Relaxed structures from a DFT study of S substituting for Al at the Σ5 (310)[001] symmetric tilt grain boundary in CsCl-type NiAl

They can include metastable forms and reference structures, such as a clean host or a free molecule. Learned potentials proposed many of the starting structures, and made any amorphous part.

A periodic cell (Al83Ni84S), relaxed in r2SCAN with the first 24 atoms held:
168
Lattice="8.5913 0 0 0 9.056 0 0 0 26.1439" pbc="T T T"
Ni 0 1.01 0
Ni 2.864 1.01 0
Ni 5.728 1.01 0
Al 1.432 5.395 0
Al 4.296 5.395 0
Al 7.159 5.395 0
Ni 0 7.196 1.179
Ni 2.864 7.196 1.179
Ni 5.728 7.196 1.179
Al 1.432 2.71 1.275
Al 4.296 2.71 1.275
Al 7.159 2.71 1.275
Al 1.432 0.002 1.853
Al 4.296 0.002 1.853
Al 7.159 0.002 1.853
Al 1.432 0.002 24.291
Al 4.296 0.002 24.291
Al 7.159 0.002 24.291
Al 1.432 2.71 24.869
Al 4.296 2.71 24.869
Al 7.159 2.71 24.869
Ni 0 7.196 24.965
Ni 2.864 7.196 24.965
Ni 5.728 7.196 24.965
Ni -0.001 4.566 2.01
Ni 2.865 4.566 2.01
Ni 5.728 4.566 2.012
Al 1.433 6.334 2.913
Al 4.296 6.335 2.913
Al 7.159 6.335 2.913
Ni 2.865 1.759 2.97
Ni 5.728 1.76 2.974
Ni 8.59 1.759 2.97
Ni -0.001 8.165 3.739
Ni 2.867 8.165 3.739
Ni 5.729 8.165 3.736
Al 1.433 3.608 3.852
Al 4.297 3.61 3.856
Al 7.159 3.61 3.856
Al 1.433 0.877 4.743
Al 4.299 0.874 4.747
Al 7.157 0.874 4.747
Ni -0.001 5.427 4.722
Ni 2.867 5.427 4.721
Ni 5.729 5.434 4.729
Al 1.433 7.251 5.586
Al 4.298 7.253 5.594
Al 7.16 7.253 5.594
Ni 2.869 2.674 5.682
Ni 5.729 2.676 5.685
Ni 8.589 2.674 5.683
Al 1.434 4.498 6.518
Al 4.301 4.511 6.537
Al 7.158 4.512 6.537
Ni 0.002 9.03 6.542
Ni 2.865 9.029 6.542
Ni 5.729 9.031 6.562
Ni 0.006 6.337 7.39
Ni 2.86 6.338 7.39
Ni 5.729 6.356 7.406
Al 1.434 1.765 7.489
Al 4.29 1.757 7.489
Al 7.168 1.757 7.489
Ni 5.729 3.582 8.339
Al 1.434 8.136 8.342
Ni 2.871 3.59 8.352
Ni 8.587 3.59 8.351
Al 4.26 8.13 8.369
Al 7.2 8.13 8.369
Al 1.434 5.371 9.141
Al 4.304 5.419 9.207
Al 7.156 5.419 9.208
Ni 5.73 0.842 9.324
Ni 0.031 0.852 9.36
Ni 2.837 0.852 9.36
Ni 5.73 7.256 10.077
Al 1.434 2.69 10.18
Al 4.311 2.682 10.151
Al 7.149 2.683 10.151
Ni 0.111 7.225 10.214
Ni 2.76 7.228 10.214
Ni 2.929 4.471 11.053
Ni 5.73 4.48 11.052
Ni 8.533 4.472 11.053
Al 4.305 9.036 11.176
Al 7.155 9.036 11.176
Al 1.435 0.014 11.327
S 1.436 6.026 11.659
Al 4.347 6.369 11.816
Al 7.113 6.368 11.815
Ni 5.729 1.838 11.912
Ni 2.904 1.857 11.913
Ni 8.556 1.857 11.913
Al 1.436 3.542 13.107
Al 4.306 3.701 13.072
Al 7.156 3.701 13.072
Ni 5.731 8.127 13.085
Ni 3.055 8.258 13.149
Ni 8.407 8.258 13.148
Al 1.437 6.443 14.073
Ni 2.92 1.889 14.27
Ni 5.731 1.93 14.273
Ni 8.543 1.89 14.271
Al 4.308 6.402 14.333
Al 7.154 6.402 14.333
Al 1.435 0.059 14.872
Al 4.338 0.053 14.998
Al 7.124 0.053 14.998
Ni 0.048 4.564 15.006
Ni 2.824 4.564 15.006
Ni 5.731 4.536 15.084
Al 1.436 2.765 15.966
Al 4.29 2.788 15.998
Al 7.172 2.788 15.999
Ni 0.048 7.326 15.954
Ni 2.824 7.327 15.955
Ni 5.731 7.301 16.052
Ni 0.016 0.932 16.805
Ni 2.854 0.931 16.806
Ni 5.731 0.943 16.842
Al 1.435 5.49 16.867
Al 4.279 5.478 16.901
Al 7.183 5.478 16.901
Ni 0.022 3.674 17.789
Ni 2.848 3.674 17.789
Ni 5.73 3.666 17.796
Al 1.435 8.195 17.778
Al 4.282 8.194 17.785
Al 7.18 8.194 17.785
Al 1.434 1.83 18.658
Al 4.289 1.833 18.661
Al 7.172 1.834 18.661
Ni 0.012 6.388 18.73
Ni 2.856 6.388 18.73
Ni 5.73 6.39 18.721
Ni 0.006 0.025 19.586
Ni 2.861 0.025 19.586
Ni 5.73 0.031 19.58
Al 1.434 4.563 19.606
Al 4.293 4.564 19.6
Al 7.166 4.563 19.6
Ni 0.004 2.726 20.469
Ni 2.864 2.726 20.47
Ni 5.729 2.732 20.461
Al 1.433 7.29 20.543
Al 4.297 7.291 20.536
Al 7.161 7.291 20.536
Al 1.433 0.908 21.396
Al 4.298 0.909 21.391
Al 7.16 0.909 21.391
Ni 0.001 5.461 21.419
Ni 2.865 5.461 21.419
Ni 5.729 5.465 21.407
Al 1.433 3.637 22.294
Al 4.298 3.638 22.291
Al 7.159 3.638 22.29
Ni 0 8.187 22.4
Ni 2.866 8.187 22.4
Ni 5.728 8.189 22.398
Ni 2.866 1.776 23.17
Ni 5.728 1.776 23.169
Ni 8.59 1.776 23.17
Al 1.432 6.352 23.227
Al 4.298 6.353 23.224
Al 7.159 6.353 23.224
Ni 2.866 4.577 24.135
Ni 5.728 4.577 24.137
Ni 8.589 4.577 24.136

A periodic cell (Al83Ni84S), relaxed in r2SCAN with the first 24 atoms held:
168
Lattice="8.5913 0 0 0 9.056 0 0 0 26.1439" pbc="T T T"
Ni 0 1.01 0
Ni 2.864 1.01 0
Ni 5.728 1.01 0
Al 1.432 5.395 0
Al 4.296 5.395 0
Al 7.159 5.395 0
Ni 0 7.196 1.179
Ni 2.864 7.196 1.179
Ni 5.728 7.196 1.179
Al 1.432 2.71 1.275
Al 4.296 2.71 1.275
Al 7.159 2.71 1.275
Al 1.432 0.002 1.853
Al 4.296 0.002 1.853
Al 7.159 0.002 1.853
Al 1.432 0.002 24.291
Al 4.296 0.002 24.291
Al 7.159 0.002 24.291
Al 1.432 2.71 24.869
Al 4.296 2.71 24.869
Al 7.159 2.71 24.869
Ni 0 7.196 24.965
Ni 2.864 7.196 24.965
Ni 5.728 7.196 24.965
Ni 0.001 4.574 2.003
Ni 2.864 4.574 2.004
Ni 5.727 4.573 2.004
Al 1.432 6.346 2.909
Al 4.296 6.346 2.909
Al 7.16 6.346 2.908
Ni -0.001 1.772 2.965
Ni 2.864 1.772 2.966
Ni 5.728 1.772 2.966
Ni 0.001 8.181 3.735
Ni 2.865 8.181 3.735
Ni 5.729 8.181 3.732
Al 1.433 3.629 3.844
Al 4.297 3.628 3.844
Al 7.16 3.628 3.844
Al 1.433 0.9 4.731
Al 4.296 0.899 4.733
Al 7.161 0.899 4.734
Ni 0.002 5.454 4.715
Ni 2.865 5.454 4.716
Ni 5.729 5.452 4.712
Al 1.433 7.277 5.584
Al 4.299 7.278 5.58
Al 7.159 7.278 5.58
Ni 0.003 2.707 5.667
Ni 2.864 2.708 5.667
Ni 5.729 2.704 5.668
Ni 0.008 0.005 6.527
Ni 2.859 0.005 6.527
Ni 5.729 0.012 6.53
Al 1.433 4.542 6.516
Al 4.299 4.543 6.513
Al 7.16 4.543 6.513
Ni 0.002 6.372 7.378
Ni 2.866 6.372 7.378
Ni 5.73 6.369 7.383
Al 1.434 1.795 7.472
Al 4.291 1.797 7.468
Al 7.168 1.797 7.468
Ni 2.872 3.641 8.308
Ni 5.73 3.634 8.312
Ni 8.587 3.641 8.308
Al 4.297 8.177 8.317
Al 7.163 8.177 8.317
Al 1.435 8.184 8.361
Al 4.303 5.445 9.206
Al 7.158 5.445 9.206
Al 1.434 5.455 9.198
Ni 2.879 0.895 9.312
Ni 5.729 0.89 9.306
Ni 8.58 0.894 9.312
Al 1.435 2.741 10.085
Al 4.315 2.746 10.113
Al 7.146 2.745 10.114
Ni 2.904 7.26 10.067
Ni 5.731 7.29 10.084
Ni 8.557 7.261 10.067
Ni 0.011 4.523 11.038
Ni 2.86 4.524 11.037
Ni 5.73 4.512 11.07
Al 4.281 9.054 11.182
Al 7.18 9.053 11.183
Ni 2.887 1.966 11.824
Ni 8.574 1.962 11.824
Al 1.435 6.436 11.759
Al 4.302 6.373 11.802
Al 7.161 6.373 11.802
Ni 5.73 1.857 11.86
S 1.437 0.664 12.836
Al 4.297 3.618 13.072
Al 7.167 3.618 13.072
Al 1.436 3.75 13.056
Ni 5.732 8.102 13.075
Ni 2.906 7.958 13.152
Ni 8.56 7.957 13.152
Ni 5.733 1.786 14.24
Ni 0.045 1.796 14.268
Ni 2.827 1.796 14.267
Al 1.437 6.291 14.363
Al 4.318 6.303 14.361
Al 7.146 6.303 14.361
Al 4.327 9 15.007
Al 7.137 8.999 15.007
Ni 0.011 4.43 15.088
Ni 2.862 4.428 15.087
Ni 5.732 4.434 15.077
Al 1.436 8.96 15.172
Al 1.436 2.679 16.034
Al 4.308 2.668 15.986
Al 7.156 2.668 15.986
Ni 2.887 7.223 16.073
Ni 5.732 7.22 16.096
Ni 8.577 7.222 16.073
Ni 2.894 0.862 16.863
Ni 5.731 0.853 16.862
Ni 8.568 0.861 16.863
Al 1.436 5.386 16.944
Al 4.301 5.378 16.939
Al 7.161 5.378 16.94
Ni 2.877 3.573 17.815
Ni 5.731 3.569 17.81
Ni 8.585 3.574 17.817
Al 4.301 8.126 17.846
Al 7.162 8.126 17.846
Al 1.435 8.123 17.852
Al 1.435 1.756 18.693
Al 4.301 1.759 18.699
Al 7.16 1.759 18.699
Ni 0.001 6.316 18.763
Ni 2.869 6.317 18.763
Ni 5.73 6.317 18.769
Al 1.435 4.495 19.62
Al 4.299 4.496 19.624
Al 7.16 4.496 19.624
Ni 0.002 9.025 19.643
Ni 2.867 9.025 19.643
Ni 5.73 9.026 19.643
Ni 0.003 2.677 20.488
Ni 2.865 2.677 20.488
Ni 5.73 2.676 20.489
Al 1.434 7.238 20.567
Al 4.297 7.239 20.568
Al 7.162 7.239 20.568
Al 1.433 0.874 21.424
Al 4.296 0.875 21.425
Al 7.161 0.875 21.425
Ni 0.003 5.42 21.427
Ni 2.864 5.421 21.427
Ni 5.729 5.421 21.424
Al 1.433 3.611 22.304
Al 4.296 3.611 22.304
Al 7.161 3.611 22.304
Ni 0.001 8.16 22.412
Ni 2.865 8.16 22.412
Ni 5.729 8.16 22.412
Ni 0 1.762 23.184
Ni 2.864 1.762 23.184
Ni 5.728 1.762 23.183
Al 1.432 6.331 23.236
Al 4.296 6.331 23.236
Al 7.16 6.331 23.236
Ni 0.001 4.568 24.143
Ni 2.864 4.568 24.143
Ni 5.728 4.568 24.141

A periodic cell (Al83Ni84S), relaxed in r2SCAN with the first 24 atoms held:
168
Lattice="8.5913 0 0 0 9.056 0 0 0 26.1439" pbc="T T T"
Ni 0 1.01 0
Ni 2.864 1.01 0
Ni 5.728 1.01 0
Al 1.432 5.395 0
Al 4.296 5.395 0
Al 7.159 5.395 0
Ni 0 7.196 1.179
Ni 2.864 7.196 1.179
Ni 5.728 7.196 1.179
Al 1.432 2.71 1.275
Al 4.296 2.71 1.275
Al 7.159 2.71 1.275
Al 1.432 0.002 1.853
Al 4.296 0.002 1.853
Al 7.159 0.002 1.853
Al 1.432 0.002 24.291
Al 4.296 0.002 24.291
Al 7.159 0.002 24.291
Al 1.432 2.71 24.869
Al 4.296 2.71 24.869
Al 7.159 2.71 24.869
Ni 0 7.196 24.965
Ni 2.864 7.196 24.965
Ni 5.728 7.196 24.965
Ni 0 4.569 2.005
Ni 2.864 4.569 2.006
Ni 5.728 4.57 2.004
Al 1.433 6.338 2.906
Al 4.296 6.339 2.906
Al 7.16 6.339 2.906
Ni -0.001 1.767 2.968
Ni 2.864 1.767 2.967
Ni 5.727 1.765 2.966
Ni 0.003 8.171 3.729
Ni 2.864 8.171 3.729
Ni 5.729 8.171 3.73
Al 1.433 3.617 3.846
Al 4.297 3.618 3.845
Al 7.159 3.617 3.845
Al 1.433 0.886 4.731
Al 4.295 0.885 4.732
Al 7.16 0.884 4.732
Ni 0.002 5.439 4.712
Ni 2.865 5.439 4.712
Ni 5.729 5.441 4.708
Al 1.434 7.26 5.577
Al 4.295 7.263 5.575
Al 7.163 7.263 5.575
Ni 0 2.688 5.67
Ni 2.867 2.688 5.67
Ni 5.73 2.685 5.671
Al 1.434 4.521 6.518
Al 4.302 4.524 6.511
Al 7.157 4.525 6.511
Ni 0.008 9.042 6.523
Ni 2.859 9.042 6.524
Ni 5.729 9.042 6.524
Ni 0.004 6.351 7.375
Ni 2.865 6.351 7.375
Ni 5.729 6.361 7.366
Al 1.434 1.776 7.473
Al 4.297 1.768 7.471
Al 7.162 1.768 7.471
Ni 2.884 3.611 8.304
Ni 5.73 3.602 8.316
Ni 8.575 3.611 8.304
Al 1.435 8.149 8.331
Al 4.294 8.156 8.323
Al 7.166 8.156 8.323
Al 1.435 5.422 9.201
Al 4.318 5.438 9.183
Al 7.142 5.439 9.183
Ni 0.009 0.862 9.343
Ni 2.859 0.862 9.343
Ni 5.73 0.854 9.327
Al 1.435 2.741 10.09
Al 4.311 2.693 10.122
Al 7.15 2.692 10.122
Ni 2.881 7.264 10.095
Ni 5.731 7.294 10.103
Ni 8.582 7.264 10.095
Ni 8.506 4.519 10.95
Ni 2.955 4.519 10.95
Ni 5.731 4.463 11.043
Al 1.435 9.009 11.213
Al 4.291 9.043 11.233
Al 7.171 9.044 11.233
Al 1.435 6.303 11.778
Al 4.306 6.327 11.795
Al 7.157 6.327 11.795
Ni 0.014 1.889 11.852
Ni 2.857 1.888 11.851
Ni 5.731 1.852 11.884
S 1.437 3.12 13.078
Al 4.33 3.656 13.073
Al 7.134 3.656 13.072
Ni 0.018 7.978 13.073
Ni 2.854 7.978 13.072
Ni 5.732 8.021 13.073
Ni 5.733 1.849 14.264
Ni 0.013 1.884 14.296
Ni 2.859 1.885 14.297
Al 1.436 6.302 14.368
Al 4.306 6.325 14.351
Al 7.158 6.325 14.351
Al 1.436 9.007 14.934
Al 4.291 9.041 14.914
Al 7.172 9.041 14.915
Ni 5.732 4.461 15.102
Ni 2.956 4.517 15.196
Ni 8.506 4.517 15.195
Al 4.312 2.69 16.023
Al 7.151 2.691 16.024
Ni 5.732 7.291 16.044
Al 1.435 2.739 16.056
Ni 2.881 7.261 16.053
Ni 8.582 7.261 16.052
Ni 0.01 0.86 16.803
Ni 2.861 0.861 16.804
Ni 5.731 0.853 16.82
Al 1.435 5.42 16.945
Al 4.319 5.436 16.963
Al 7.143 5.437 16.963
Ni 2.885 3.61 17.841
Ni 5.73 3.601 17.83
Ni 8.576 3.611 17.842
Al 1.435 8.148 17.814
Al 4.294 8.154 17.823
Al 7.167 8.154 17.823
Al 1.435 1.775 18.672
Al 4.297 1.768 18.674
Al 7.163 1.768 18.674
Ni 0.004 6.349 18.771
Ni 2.865 6.349 18.771
Ni 5.73 6.36 18.779
Al 1.434 4.52 19.627
Al 4.302 4.524 19.634
Al 7.157 4.524 19.634
Ni 0.008 9.041 19.622
Ni 2.86 9.042 19.623
Ni 5.729 9.041 19.621
Ni 0.001 2.689 20.474
Ni 2.866 2.689 20.474
Ni 5.729 2.686 20.473
Al 1.433 7.259 20.568
Al 4.295 7.262 20.569
Al 7.164 7.262 20.569
Al 1.433 0.886 21.414
Al 4.296 0.885 21.413
Al 7.161 0.885 21.413
Ni 0.001 5.438 21.432
Ni 2.865 5.438 21.432
Ni 5.729 5.441 21.436
Al 1.433 3.617 22.298
Al 4.298 3.617 22.299
Al 7.16 3.617 22.299
Ni 0.002 8.171 22.414
Ni 2.864 8.171 22.414
Ni 5.728 8.171 22.413
Ni 0 1.767 23.176
Ni 2.864 1.767 23.176
Ni 5.728 1.766 23.177
Al 1.432 6.338 23.238
Al 4.296 6.339 23.238
Al 7.16 6.339 23.238
Ni 0 4.569 24.138
Ni 2.864 4.57 24.139
Ni 5.728 4.57 24.14

A periodic cell (Al83Ni84S), relaxed in r2SCAN with the first 24 atoms held:
168
Lattice="8.5913 0 0 0 9.056 0 0 0 26.1439" pbc="T T T"
Ni 0 1.01 0
Ni 2.864 1.01 0
Ni 5.728 1.01 0
Al 1.432 5.395 0
Al 4.296 5.395 0
Al 7.159 5.395 0
Ni 0 7.196 1.179
Ni 2.864 7.196 1.179
Ni 5.728 7.196 1.179
Al 1.432 2.71 1.275
Al 4.296 2.71 1.275
Al 7.159 2.71 1.275
Al 1.432 0.002 1.853
Al 4.296 0.002 1.853
Al 7.159 0.002 1.853
Al 1.432 0.002 24.291
Al 4.296 0.002 24.291
Al 7.159 0.002 24.291
Al 1.432 2.71 24.869
Al 4.296 2.71 24.869
Al 7.159 2.71 24.869
Ni 0 7.196 24.965
Ni 2.864 7.196 24.965
Ni 5.728 7.196 24.965
Ni 0 4.575 2.01
Ni 2.864 4.575 2.011
Ni 5.728 4.574 2.007
Al 1.432 6.347 2.92
Al 4.297 6.345 2.918
Al 7.159 6.345 2.919
Ni 2.87 1.775 2.967
Ni 5.727 1.776 2.969
Ni 8.585 1.775 2.967
Ni 2.873 8.183 3.742
Ni 5.728 8.184 3.733
Ni 8.585 8.183 3.742
Al 1.432 3.634 3.852
Al 4.301 3.633 3.856
Al 7.155 3.633 3.856
Al 1.432 0.902 4.723
Al 4.31 0.909 4.745
Al 7.146 0.909 4.744
Ni 2.869 5.451 4.736
Ni 5.729 5.452 4.733
Ni 8.589 5.451 4.736
Al 1.433 7.283 5.588
Al 4.31 7.285 5.597
Al 7.147 7.285 5.596
Ni 2.873 2.713 5.665
Ni 5.729 2.728 5.708
Ni 8.585 2.713 5.665
Ni 2.879 0.014 6.512
Ni 8.578 0.013 6.512
Al 1.433 4.553 6.548
Ni 5.73 0.03 6.578
Al 4.279 4.549 6.56
Al 7.179 4.548 6.561
Al 1.433 1.787 7.405
Ni 2.873 6.411 7.394
Ni 5.729 6.38 7.417
Ni 8.585 6.411 7.393
Al 4.287 1.819 7.503
Al 7.172 1.82 7.503
Ni 5.728 3.666 8.338
Al 1.434 8.218 8.333
Ni 0.062 3.628 8.416
Ni 2.808 3.63 8.416
Al 4.286 8.211 8.366
Al 7.174 8.211 8.367
Al 4.287 5.481 9.233
Al 7.173 5.481 9.233
Al 1.434 5.57 9.204
Ni 5.729 0.894 9.367
Ni 0.069 0.972 9.386
Ni 2.799 0.972 9.384
S 1.434 2.697 10.091
Ni 5.731 7.332 10.149
Ni 0.013 7.372 10.146
Ni 2.857 7.371 10.145
Al 4.364 2.759 10.158
Al 7.095 2.759 10.158
Ni 0.056 4.481 11.025
Ni 2.816 4.482 11.026
Ni 5.73 4.538 11.078
Al 4.276 0.058 11.287
Al 7.184 0.059 11.287
Al 1.435 9.024 11.367
Ni 0.112 2 11.788
Ni 2.756 2 11.788
Al 1.436 6.336 11.818
Al 4.278 6.355 11.806
Al 7.184 6.354 11.806
Ni 5.73 1.901 11.905
Al 4.292 3.65 13.07
Al 7.171 3.651 13.07
Ni 2.883 7.984 13.129
Ni 5.732 8.05 13.088
Ni 8.58 7.985 13.129
Al 1.436 3.699 13.166
Ni 2.878 1.78 14.175
Ni 8.585 1.78 14.175
Ni 5.732 1.801 14.251
Al 1.437 6.301 14.372
Al 4.312 6.299 14.359
Al 7.152 6.299 14.359
Al 1.436 9.005 14.948
Al 4.306 9.004 14.955
Al 7.157 9.004 14.955
Ni 2.882 4.443 15.106
Ni 5.732 4.429 15.085
Ni 8.582 4.443 15.106
Al 1.436 2.655 15.947
Al 4.291 2.659 15.968
Al 7.172 2.659 15.969
Ni 2.875 7.244 16.057
Ni 5.732 7.245 16.065
Ni 8.589 7.244 16.056
Ni 0.007 0.845 16.802
Ni 2.864 0.845 16.803
Ni 5.731 0.848 16.823
Al 1.435 5.395 16.937
Al 4.303 5.394 16.937
Al 7.159 5.394 16.937
Ni 0.006 3.567 17.782
Ni 2.864 3.567 17.782
Ni 5.731 3.564 17.788
Al 1.435 8.132 17.819
Al 4.296 8.133 17.824
Al 7.165 8.133 17.824
Al 1.435 1.754 18.658
Al 4.294 1.756 18.663
Al 7.167 1.756 18.663
Ni 0.003 6.329 18.762
Ni 2.866 6.329 18.762
Ni 5.73 6.328 18.76
Al 1.434 4.496 19.602
Al 4.297 4.495 19.602
Al 7.162 4.495 19.602
Ni 0.006 9.029 19.625
Ni 2.863 9.029 19.626
Ni 5.729 9.033 19.616
Ni 0.003 2.673 20.462
Ni 2.864 2.673 20.462
Ni 5.73 2.674 20.462
Al 1.433 7.244 20.561
Al 4.298 7.245 20.56
Al 7.16 7.245 20.56
Al 1.433 0.877 21.412
Al 4.297 0.877 21.41
Al 7.16 0.877 21.41
Ni 0.001 5.42 21.415
Ni 2.865 5.421 21.415
Ni 5.729 5.42 21.413
Al 1.433 3.608 22.29
Al 4.297 3.607 22.289
Al 7.16 3.608 22.289
Ni 0 8.164 22.41
Ni 2.865 8.163 22.41
Ni 5.729 8.164 22.409
Ni 0 1.763 23.176
Ni 2.865 1.762 23.176
Ni 5.728 1.762 23.176
Al 1.432 6.332 23.23
Al 4.297 6.332 23.23
Al 7.159 6.331 23.23
Ni 0 4.566 24.133
Ni 2.865 4.566 24.133
Ni 5.728 4.566 24.133

A slab (Al83Ni84S, net moment 1.6 μB), relaxed in r2SCAN with the first 24 atoms held:
168
Lattice="8.5913 0 0 0 9.056 0 0 0 38.56" pbc="T T F"
Al 1.433 8.987 15.665
Al 4.297 8.987 15.665
Al 7.16 8.987 15.665
Al 1.433 2.622 16.239
Al 4.297 2.622 16.239
Al 7.16 2.622 16.239
Ni 0.001 7.125 16.329
Ni 2.865 7.125 16.329
Ni 5.728 7.125 16.329
Ni 0.001 0.925 17.533
Ni 2.865 0.925 17.533
Ni 5.728 0.925 17.533
Al 1.433 5.325 17.505
Al 4.297 5.325 17.505
Al 7.16 5.325 17.505
Ni 0.001 7.131 18.692
Ni 2.865 7.131 18.692
Ni 5.728 7.131 18.692
Al 1.433 2.632 18.786
Al 4.297 2.632 18.786
Al 7.16 2.632 18.786
Al 1.433 8.985 19.389
Al 4.297 8.985 19.389
Al 7.16 8.985 19.389
S 1.434 6.057 5.884
Al 4.31 8.796 6.52
Al 7.151 8.794 6.52
Al 1.433 8.888 6.505
Ni 5.731 4.573 6.723
Ni 0.176 4.575 6.873
Ni 2.687 4.575 6.878
Al 4.283 2.734 7.302
Al 7.176 2.733 7.301
Al 1.433 2.635 7.36
Ni 0.05 7.101 7.373
Ni 2.819 7.103 7.371
Ni 5.729 7.115 7.438
Ni 2.89 0.815 8.143
Ni 8.568 0.816 8.145
Ni 5.73 0.884 8.139
Al 4.275 5.381 8.385
Al 7.184 5.381 8.386
Ni 0.008 3.518 9.215
Ni 2.86 3.514 9.216
Ni 5.729 3.514 9.233
Al 1.434 8.034 9.183
Al 4.291 8.059 9.179
Al 7.169 8.059 9.179
Al 1.434 1.675 10.026
Al 4.294 1.692 10.026
Al 7.166 1.693 10.025
Ni 0.011 6.277 10.162
Ni 2.857 6.277 10.163
Ni 5.729 6.274 10.168
Al 4.289 4.436 10.998
Al 7.17 4.437 10.998
Al 1.434 4.451 10.952
Ni 5.73 8.945 11.005
Ni 2.869 8.953 10.999
Ni 8.59 8.953 10.999
Ni 0.006 2.607 11.833
Ni 2.863 2.606 11.833
Ni 5.73 2.6 11.847
Al 1.433 7.179 11.938
Al 4.287 7.173 11.937
Al 7.171 7.173 11.938
Al 1.433 0.805 12.775
Al 4.295 0.807 12.777
Al 7.163 0.807 12.777
Ni 0.009 5.35 12.799
Ni 2.858 5.35 12.799
Ni 5.729 5.354 12.799
Al 1.434 3.536 13.659
Al 4.296 3.537 13.665
Al 7.162 3.538 13.665
Ni 0.002 8.095 13.778
Ni 2.865 8.095 13.778
Ni 5.729 8.095 13.774
Ni 0.002 1.692 14.533
Ni 2.863 1.692 14.533
Ni 5.729 1.691 14.535
Al 1.433 6.259 14.608
Al 4.296 6.258 14.605
Al 7.161 6.258 14.605
Ni 0.003 4.486 15.504
Ni 2.863 4.486 15.504
Ni 5.728 4.486 15.502
Ni 0.002 4.506 19.499
Ni 2.865 4.506 19.499
Ni 5.729 4.507 19.499
Al 1.433 6.27 20.427
Al 4.297 6.27 20.428
Al 7.161 6.27 20.427
Ni 0.001 1.698 20.487
Ni 2.865 1.698 20.487
Ni 5.729 1.699 20.488
Al 1.433 3.562 21.345
Al 4.297 3.563 21.346
Al 7.161 3.563 21.345
Ni 0.001 8.09 21.274
Ni 2.865 8.09 21.275
Ni 5.729 8.091 21.274
Ni 0.002 5.371 22.235
Ni 2.866 5.371 22.235
Ni 5.729 5.371 22.235
Al 1.433 0.814 22.254
Al 4.297 0.814 22.254
Al 7.161 0.814 22.254
Ni 0.002 2.644 23.149
Ni 2.866 2.644 23.148
Ni 5.73 2.644 23.149
Al 1.434 7.18 23.131
Al 4.298 7.18 23.131
Al 7.162 7.18 23.131
Al 1.434 4.463 24.048
Al 4.298 4.463 24.048
Al 7.162 4.463 24.049
Ni 0.003 8.975 24.059
Ni 2.866 8.975 24.059
Ni 5.73 8.975 24.059
Al 1.435 1.743 24.945
Al 4.298 1.743 24.945
Al 7.162 1.743 24.945
Ni 0.003 6.265 24.962
Ni 2.866 6.265 24.962
Ni 5.73 6.265 24.961
Ni 0.003 3.556 25.851
Ni 2.867 3.556 25.851
Ni 5.73 3.556 25.851
Al 1.435 8.072 25.862
Al 4.299 8.072 25.861
Al 7.162 8.072 25.861
Ni 0.003 0.859 26.747
Ni 2.867 0.859 26.747
Ni 5.731 0.859 26.746
Al 1.435 5.348 26.796
Al 4.299 5.348 26.796
Al 7.163 5.348 26.796
Al 1.436 2.677 27.666
Al 4.299 2.677 27.666
Al 7.163 2.677 27.666
Ni 0.004 7.143 27.661
Ni 2.867 7.143 27.661
Ni 5.731 7.143 27.661
Al 1.435 8.982 28.52
Al 4.299 8.983 28.52
Al 7.163 8.982 28.52
Ni 0.004 4.467 28.676
Ni 2.868 4.467 28.676
Ni 5.731 4.467 28.676
Ni 0.004 1.724 29.398
Ni 2.867 1.724 29.398
Ni 5.731 1.724 29.398
Al 1.436 6.289 29.569
Al 4.299 6.289 29.569
Al 7.163 6.289 29.569
Ni 0.004 8.129 30.23
Ni 2.867 8.129 30.23
Ni 5.731 8.129 30.23
Al 1.436 3.506 30.442
Al 4.3 3.506 30.442
Al 7.163 3.506 30.442
Al 1.436 0.707 31.291
Al 4.3 0.707 31.291
Al 7.163 0.707 31.291
Ni 0.004 2.457 32.029
Ni 2.868 2.457 32.029
Ni 5.731 2.457 32.029
